Relaxed structures: amorphous Hf37Si27Al20Zr16 oxide

A learned potential made each cell by melting and quenching, and DFT then relaxed it at 0 K.

A cell of the glass, with its volume free (Al6Hf13O65Si9Zr6), relaxed in r2SCAN+rVV10:
99
Lattice="10.5794 0 0 0 10.5794 0 0 0 10.5794" pbc="T T T"
Al 3.286 2.235 0.039
O 9.709 1.149 0.097
O 0.308 8.305 0.087
Si 6.715 8.843 0.199
O 3.317 3.993 0.513
Si 2.35 5.363 0.508
O 5.833 5.562 0.571
O 3.235 9.161 0.7
O 5.979 10.03 0.988
O 3.376 6.516 1.057
Si 7.268 2.912 1.169
O 5.646 3.034 1.182
Zr 9.321 7.841 1.251
O 7.22 7.749 1.361
O 1.027 10.453 1.37
Si 9.172 0.742 1.578
O 3.61 1.392 1.593
O 7.669 1.394 1.603
O 1.077 5.383 1.555
Si 3.243 7.981 1.761
O 8.309 3.911 1.945
O 1.52 2.777 1.997
Zr 10.413 3.757 2.053
O 9.058 9.825 2.231
Hf 5.852 6.44 2.293
O 4.658 8.1 2.607
Zr 4.917 10.562 2.574
Zr 3.921 3.292 2.737
Hf 1.604 0.935 2.85
O 9.964 1.569 2.786
O 9.715 6.705 2.803
O 1.982 7.895 2.805
O 5.345 4.657 3.247
O 2.813 4.847 3.329
O 3.153 10.209 3.48
O 5.268 1.817 3.62
Zr 1.408 6.098 3.715
O 7.161 6.225 3.761
O 10.485 4.632 3.964
Al 8.802 5.648 3.977
O 2.65 2.319 4.256
O 0.712 10.369 4.308
O 5.936 10.084 4.51
Hf 9.282 10.556 4.481
Hf 2.237 8.918 4.795
O 8.242 4.132 4.88
O 8.752 8.718 4.949
Al 6.052 1.338 5.113
Zr 6.26 4.562 5.061
O 2.826 6.866 5.14
O 7.843 1.212 5.217
O 0.57 7.692 5.185
O 4.117 3.955 5.617
O 0.118 2.308 5.661
Si 2.715 3.105 5.665
O 9.219 6.198 5.653
Si 9.668 7.739 5.864
O 3.987 9.041 5.945
Si 5.499 9.56 6.02
O 1.755 4.398 6.128
O 6.265 2.8 6.193
Hf 10.047 4.157 6.151
O 5.537 6.06 6.158
O 9.684 10.543 6.471
Hf 3.527 5.695 6.619
O 1.801 9.778 6.563
O 5.264 0.539 6.651
Al 7.768 2.072 6.847
O 2.776 1.964 6.869
Hf 0.782 0.933 6.973
O 6.445 8.654 6.96
O 8.588 3.501 7.415
O 9.625 8.04 7.504
Al 3.009 8.947 7.629
O 3.869 7.389 7.747
Al 4.1 1.214 7.89
O 10.276 5.329 7.914
O 7.756 0.86 8.085
Hf 5.814 6.965 8.079
O 0.138 2.383 8.28
Hf 8.909 9.916 8.314
O 4.505 5.121 8.403
O 3.329 10.393 8.642
O 7.036 5.432 8.722
O 1.759 8.31 8.711
O 0.182 10.479 8.771
Hf 0.346 6.948 9.044
Hf 8.825 4.601 9.182
O 4.438 2.303 9.262
O 1.779 5.676 9.633
O 5.824 8.125 9.676
Hf 5.561 4.191 9.814
Si 0.195 2.116 9.855
O 1.748 1.588 10.086
O 7.476 3.269 10.127
O 8.192 9.195 10.129
Hf 1.677 9.847 10.157
O 9.327 6.313 10.258
O 10.309 3.576 10.486

A cell of the glass, with its volume free (Al8Hf13O68Si10Zr5), relaxed in r2SCAN+rVV10:
104
Lattice="11.0079 0 0 0 11.0079 0 0 0 11.0079" pbc="T T T"
O 5.606 3.206 0.223
O 3.689 5.15 0.266
Si 1.127 1.876 0.504
O 10.505 1.49 0.605
Hf 9.808 5.375 0.713
Zr 5.862 4.999 0.825
Zr 6.189 1.472 0.879
O 7.003 8.404 1.213
Al 5.179 8.474 1.224
O 3.45 8.769 1.171
O 1.426 3.23 1.347
O 7.927 4.977 1.265
O 9.602 7.325 1.295
O 0.8 8.652 1.27
Al 2.099 9.92 1.294
O 1.859 0.699 1.424
O 7.649 10.971 1.456
O 4.966 6.734 1.628
Hf 2.909 6.733 1.678
O 0.73 6.15 1.935
O 4.653 1.113 2.029
Si 10.935 7.599 2.161
O 7.587 2.277 2.298
O 10.066 4.341 2.442
O 6.017 4.227 2.834
Al 7.113 8.481 2.975
O 5.427 9.09 3.043
Zr 3.033 1.219 3.132
Hf 1.047 4.133 3.117
Hf 8.178 3.976 3.158
O 2.712 5.276 3.229
O 2.518 10.179 3.165
Zr 8.329 0.618 3.271
O 8.415 9.498 3.459
O 3.026 7.589 3.573
O 3.64 3.052 3.734
O 10.854 8.116 3.657
O 1.183 2.18 3.833
O 7.244 7.025 3.868
O 10.276 0.092 4.059
Si 5.051 3.71 4.055
O 9.262 2.51 4.241
Hf 3.84 9.261 4.331
Al 9.894 9.378 4.313
O 6.916 0.326 4.579
Al 3.501 6.183 4.612
Al 10.772 1.662 4.666
O 4.262 0.361 4.752
O 5.853 2.624 4.939
O 4.937 5.114 4.884
O 0.188 4.462 5.023
O 8.006 4.789 5.112
Si 5.668 1.04 5.32
Hf 6.585 6.35 5.539
O 4.702 7.477 5.52
O 2.556 9.005 6.023
O 9.833 9.269 6.036
O 2.61 5.932 6.154
Al 0.888 5.482 6.271
O 0.217 7.045 6.334
O 10.768 1.896 6.423
Hf 9.327 3.819 6.375
O 8.182 2.343 6.765
Hf 0.659 8.814 6.847
O 5.759 0.823 6.898
O 7.297 7.741 6.939
Hf 3.459 7.58 7.25
O 6.08 5.565 7.463
O 9.064 0.119 7.609
O 10.992 4.638 7.619
Si 10.537 0.883 7.683
Zr 8.597 9.121 7.773
O 0.896 10.965 7.834
O 8.423 4.677 7.983
O 4.952 8.728 7.979
Hf 7.221 1.372 8.122
O 1.86 8.101 8.392
Si 6.888 4.545 8.485
O 10.421 8.728 8.512
O 6.324 3.073 8.626
O 6.83 10.24 8.696
Hf 6.255 7.265 8.782
O 4.028 6.396 8.886
O 3.793 10.774 8.931
O 10.291 1.66 9.067
Si 0.203 4.923 9.231
Si 5.144 9.955 9.249
Al 2.138 0.196 9.251
O 1.846 4.866 9.25
O 7.947 8.087 9.489
O 6.619 5.49 9.868
O 10.724 6.373 9.89
O 1.777 1.712 10.049
Si 2.981 5.768 9.96
Hf 0.662 8.271 10.06
O 7.974 1.43 10.214
O 10.438 4.026 10.333
O 5.434 8.587 10.303
Si 9.553 1.002 10.382
O 1.643 9.999 10.449
O 9.45 10.359 10.4
O 5.704 10.898 10.65
O 2.165 6.986 10.719
Hf 7.534 9.751 10.822

A cell of the glass, with its volume free (Al6Hf13O65Si9Zr6), relaxed in r2SCAN+rVV10:
99
Lattice="10.7816 0 0 0 10.7816 0 0 0 10.7816" pbc="T T T"
Hf 6.613 3.528 0.11
O 8.575 4.068 0.151
Hf 3.177 2.884 0.328
Hf 4.615 5.906 0.372
O 8.123 7.745 0.564
Hf 4.28 9.166 0.673
O 0.224 5.045 0.849
Si 9.697 4.188 1.315
O 6.362 9.592 1.375
Zr 10.071 0.649 1.644
O 5.219 2.68 1.59
O 4.486 7.435 1.569
O 6.12 4.995 1.681
O 3.98 10.778 1.723
Si 7.7 8.691 1.769
Zr 6.005 0.772 1.892
O 2.285 2.136 1.903
O 3.557 4.729 1.888
O 10.123 2.734 1.956
Hf 1.801 5.893 1.975
O 7.847 1.51 2.169
O 1.041 10.532 2.239
O 8.829 9.788 2.287
O 1.595 7.808 2.355
O 8.788 4.672 2.65
Al 4.861 3.994 2.959
O 7.314 7.703 2.998
Si 1.163 9.149 3.14
Hf 2.972 0.957 3.226
O 0.897 5.092 3.443
Hf 7.173 5.837 3.441
Zr 8.595 2.691 3.582
O 5.203 0.621 3.8
O 9.778 0.943 3.906
O 6.615 3.557 3.903
O 3.791 2.883 3.971
O 10.607 8.951 3.984
O 2.532 9.648 3.986
O 5.205 5.574 4.166
Al 9.191 9.99 4.261
O 7.538 10.082 4.799
O 1.717 1.394 4.941
Al 0.309 4.552 4.911
O 8.357 5.97 5.03
O 9.949 3.263 5.052
O 7.675 1.927 5.429
Si 6.556 3.1 5.522
Hf 6.037 0.198 5.614
Hf 10.714 1.517 5.724
O 1.65 3.87 5.828
Al 4.609 6.028 5.755
O 3.141 6.998 5.814
Hf 3.256 2.554 5.923
Zr 3.054 9.1 5.899
O 5.285 2.276 6.036
O 9.932 10.464 6.001
O 10.752 5.796 6.13
O 5.284 9.157 6.178
O 3.655 0.364 6.33
O 6.673 4.389 6.412
Si 9.176 6.374 6.375
O 9.428 7.975 6.422
O 1.192 8.923 6.462
O 3.921 4.66 6.818
Si 10.432 9.149 6.891
Hf 1.897 5.531 7.047
O 5.598 6.62 7.118
O 8.499 5.853 7.733
O 0.108 1.696 7.836
O 5.9 0.572 7.908
O 2.823 2.322 7.894
O 3.404 9.001 7.999
Zr 5.748 4.799 8.133
Zr 5.708 8.463 8.082
O 8.361 0.974 8.381
O 10.248 9.556 8.412
O 1.133 4.586 8.513
O 1.835 6.975 8.527
Hf 3.806 0.303 8.559
O 7.499 8.316 8.667
Si 1.495 1.885 8.759
O 6.688 3.05 8.777
Al 9.899 0.393 8.859
Si 6.936 1.399 8.9
O 1.847 0.307 8.963
Si 2.903 7.96 9.181
O 4.375 7.161 9.449
Hf 8.393 6.789 9.59
O 5.042 9.719 9.692
Al 0.915 5.727 9.829
O 10.284 6.698 9.768
O 6.573 5.597 9.877
O 4.649 4.096 10.066
O 4.023 1.424 10.172
O 1.451 2.678 10.15
O 2.558 8.755 10.516
O 10.045 0.63 10.559
O 6.742 1.423 10.552
O 2.463 5.824 10.779

A cell of the glass, with its volume free (Al8Hf12O64Si9Zr5), relaxed in r2SCAN+rVV10:
98
Lattice="10.4929 0 0 0 10.4929 0 0 0 10.4929" pbc="T T T"
O 7.624 1.398 0.239
O 8.579 9.359 0.427
Al 4.03 10.491 0.591
O 5.004 4.174 0.712
Si 10.138 9.742 0.671
O 5.927 9.437 0.783
O 10.371 0.859 0.875
O 2.541 2.699 0.903
O 0.328 6.245 0.922
O 5.989 6.859 0.938
O 3.124 5.928 1.035
Hf 1.825 7.612 0.97
O 7.632 3.643 1.202
O 3.424 8.888 1.177
Al 8.848 2.175 1.374
O 0.228 8.773 1.896
Hf 4.793 5.675 2.125
O 3.663 0.654 2.174
O 8.434 6.649 2.221
Zr 6.842 8.14 2.337
Si 3 2.168 2.367
O 9.717 3.418 2.424
Al 8.26 4.711 2.539
O 8.178 1.209 2.84
Al 9.608 7.814 2.837
O 4.102 3.147 2.967
O 2.198 7.524 3.041
O 6.432 4.792 3.079
O 5.032 7.685 3.182
O 8.524 9.158 3.243
O 1.69 1.966 3.336
Hf 3.469 9.259 3.27
Al 0.364 3.212 3.721
O 6.262 9.743 3.772
Si 7.777 0.057 3.861
O 1.406 4.592 3.953
O 4.065 5.397 4.068
O 1.549 9.648 4.089
O 8.768 4.872 4.296
Hf 5.429 3.735 4.419
O 7.21 7.07 4.476
O 9.985 7.225 4.506
O 3.606 0.53 4.693
O 5.916 1.832 4.71
Si 2.71 4.857 4.817
Si 8.587 6.299 4.968
Hf 1.504 7.772 4.984
O 3.594 8.389 5.144
Hf 1.552 0.771 5.216
O 0.076 2.235 5.192
Hf 5.617 8.1 5.319
O 8.028 0.355 5.449
Si 4.902 0.942 5.552
O 3.315 3.548 5.609
O 2.335 6.1 5.805
O 6.018 4.363 6.196
O 10.49 10.309 6.19
O 5.446 10.083 6.331
O 8.555 6.269 6.608
O 7.338 8.517 6.566
Hf 9.385 1.533 6.805
O 5.062 6.849 6.784
O 4.532 1.767 6.925
O 1.587 8.079 7.009
O 2.315 0.143 7.057
Al 7.098 10.207 7.094
Al 3.661 3.297 7.368
O 9.548 3.4 7.481
Si 8.223 7.567 7.564
Hf 3.152 6.902 7.679
O 7.743 1.148 7.824
O 3.065 4.904 7.873
Zr 6.071 5.243 7.896
Hf 0.629 9.553 8.011
O 9.434 8.45 8.068
Zr 3.778 0.415 8.37
O 0.106 0.991 8.468
O 2.672 2.423 8.57
O 4.998 3.646 8.701
O 7.165 6.954 8.677
O 3.959 8.744 8.731
O 6.609 9.561 8.799
Si 9.126 3.941 8.923
O 7.488 4.091 8.982
O 9.699 5.479 9.102
O 4.617 6.23 9.213
O 1.794 6.664 9.401
Hf 5.613 7.959 9.698
Hf 1.122 2.071 9.938
O 1.323 4.212 9.883
Si 0.567 5.651 9.941
O 2.576 0.342 9.988
O 5.052 1.092 10.046
Zr 3.383 4.53 9.967
O 9.674 2.966 10.115
O 0.678 9.071 10.07
Zr 6.325 2.907 10.306
Al 7.2 10.306 10.291

A cell of the glass, with its volume free (Al6Hf13O65Si9Zr6), relaxed in r2SCAN+rVV10:
99
Lattice="10.634 0 0 0 10.634 0 0 0 10.634" pbc="T T T"
Si 5.836 4.133 0.13
O 10.435 2.822 0.155
O 6.42 10.447 0.195
O 0.31 5.531 0.402
O 5.928 7.777 0.382
Al 2.44 8.907 0.401
O 0.762 8.526 0.614
O 8.336 5.833 0.705
O 7.028 3.219 0.846
O 3.767 10.075 0.808
O 8.298 8.238 0.998
Hf 9.354 4.163 1.208
Hf 9.865 9.669 1.249
O 2.241 2.702 1.348
O 5.619 5.218 1.391
O 2.929 5.588 1.5
Hf 4.402 6.936 1.547
Al 6.849 9.169 1.457
Zr 1.251 6.41 2.004
Hf 7.273 1.574 2.089
O 0.348 0.389 2.156
Al 8.432 6.823 2.218
O 2.727 8.024 2.178
O 8.027 10.37 2.25
O 5.337 1.075 2.329
O 9.141 2.418 2.282
Si 4.428 10.395 2.294
O 5.397 9.079 2.493
Hf 0.708 2.279 2.567
O 0.167 4.49 2.69
O 9.983 7.54 2.791
O 8.317 5.025 3.022
O 7.042 7.175 3.241
O 4.441 3.762 3.331
Hf 6.208 4.559 3.273
O 3.308 10.275 3.425
O 6.875 2.716 3.748
O 4.639 6.812 3.697
O 2.283 2.084 3.983
O 1.501 6.555 4.089
Zr 3.09 8.171 4.359
Si 3.569 3.019 4.456
Si 6.08 7.069 4.546
O 10.444 2.798 4.615
O 1.422 9.16 4.628
Hf 9.453 4.583 4.708
Hf 10.368 8.078 4.783
O 8.846 9.321 4.865
O 6.202 5.511 5.131
Hf 2.502 0.372 5.236
O 4.492 1.878 5.198
O 2.979 4.156 5.404
O 9.222 6.497 5.403
Al 1.958 5.508 5.48
O 0.527 0.522 5.58
O 8.661 1.242 5.665
Zr 6.552 2.083 5.714
O 6.117 8.1 5.72
O 3.875 9.497 5.713
Si 10.257 1.787 5.864
O 8 3.865 5.872
Si 8.27 10.298 5.956
O 6.651 10.586 6.01
O 0.399 5.064 6.119
O 2.809 6.922 6.172
Al 5.321 9.384 6.723
O 0.066 8.155 6.841
O 2.736 0.737 7.181
O 10.46 2.366 7.331
O 6.007 2.963 7.309
Hf 6.452 4.867 7.302
Hf 9.954 6.276 7.452
O 8.772 10.041 7.493
O 4.596 5.409 7.683
O 7.943 6.14 7.827
O 4.64 8.22 7.954
Zr 3.332 6.754 8.126
Al 10.179 9.168 8.215
O 5.445 10.567 8.242
Si 2.204 0.364 8.619
O 1.308 6.335 8.593
O 0.575 10.621 8.593
O 10.094 4.67 8.799
O 8.134 1.94 8.887
O 6.97 8.703 8.976
Zr 7.334 0.132 9.053
O 9.546 7.733 9.063
Hf 10.043 1.767 9.18
O 2.77 9.635 9.3
O 6.432 4.985 9.519
O 2.381 1.625 9.634
Si 0.827 5.089 9.558
O 2.157 4.171 9.663
Zr 7.713 7.017 9.738
Hf 4.927 9.188 9.726
O 9.277 10.594 10.19
O 3.509 7.563 10.328
Si 2.843 2.946 10.516
O 4.471 3.276 10.499

A cell of the glass, with its volume free (Al8Hf13O68Si10Zr5), relaxed in r2SCAN+rVV10:
104
Lattice="10.9319 0 0 0 10.9319 0 0 0 10.9319" pbc="T T T"
O 1.107 1.525 0.236
Hf 0.113 7.386 0.189
Al 5.075 10.034 0.182
O 3.104 5.191 0.385
O 8.428 4.741 0.453
O 10.386 3.297 0.826
O 5.453 3.6 0.757
Al 8.168 8.405 0.751
Hf 2.976 0.96 0.946
O 4.613 8.488 0.976
Hf 6.663 5.362 1.117
O 9.54 0.829 1.247
O 5.103 0.486 1.274
Si 10.858 1.777 1.293
O 9.796 8.769 1.364
O 7.13 7.382 1.737
O 1.752 3.746 1.825
O 10.297 6.209 1.826
Al 9.521 4.621 1.931
O 1.341 7.903 1.923
O 2.525 10.349 2.052
Hf 3.735 4.276 2.196
O 4.894 6.084 2.199
O 7.339 2.045 2.31
Si 8.401 0.844 2.392
O 3.72 2.207 2.365
Al 5.506 7.764 2.358
Al 5.521 1.832 2.52
O 7.617 10.33 2.509
O 0.593 1.544 2.817
Si 1.997 9.085 2.833
O 7.987 5.037 2.889
Zr 10.397 7.794 3.083
O 10.267 3.958 3.402
O 5.27 3.573 3.573
O 5.643 8.953 3.602
O 0.596 9.585 3.602
Hf 1.07 3.376 3.765
Si 6.569 10.207 3.802
O 9.169 0.989 3.876
O 2.707 4.8 3.913
O 5.915 0.762 4
O 2.985 8.5 3.966
O 8.894 8.401 4.168
Si 7.821 5.179 4.488
O 0.508 6.754 4.573
Hf 0.186 0.347 4.668
O 6.796 6.373 4.833
O 7.317 3.768 5.135
Zr 7.669 1.754 5.222
O 7.439 10.221 5.234
O 9.167 5.551 5.342
O 3.687 2.03 5.353
O 0.755 2.14 5.443
Al 2.36 5.567 5.422
Si 8.744 9.227 5.54
O 2.13 10.76 5.491
Hf 5.045 3.529 5.562
Si 10.655 5.949 5.723
O 0.779 4.653 5.793
Hf 3.259 8.895 5.908
O 10.029 10.142 5.875
Si 3.088 0.911 6.315
O 2.545 7.025 6.33
O 5.089 8.331 6.289
O 3.214 4.328 6.472
O 6.071 2.108 6.612
O 8.431 8.09 6.647
Zr 6.365 6.993 6.692
O 8.625 1.571 6.805
O 5.401 5.249 6.81
O 4.112 10.756 7.019
O 10.843 6.619 7.184
Zr 1.347 3.239 7.383
O 2.364 1.576 7.625
O 2.476 9.053 7.898
Al 3.992 5.019 8.04
Hf 7.134 1.502 8.297
O 8.763 5.378 8.383
Zr 1.722 7.223 8.38
Hf 9.196 7.281 8.442
O 7.377 10.453 8.37
O 7.078 7.782 8.59
O 2.23 4.656 8.681
O 3.836 6.671 8.701
Al 3.631 10.165 8.66
O 0.203 3.172 8.998
O 4.959 3.969 9.006
O 0.002 8.117 9.148
Si 6.717 9.241 9.168
O 5.095 9.34 9.287
O 8.272 2.576 9.416
O 5.648 1.601 9.693
Hf 9.402 4.1 9.732
Si 4.899 2.946 10.216
O 0.211 5.471 10.339
O 3.453 10.686 10.319
O 8.942 7.405 10.435
O 2.077 7.553 10.359
O 5.869 6.194 10.522
O 3.314 2.634 10.561
Hf 1.546 3.904 10.664
Hf 4.009 6.86 10.721
O 6.992 9.463 10.792
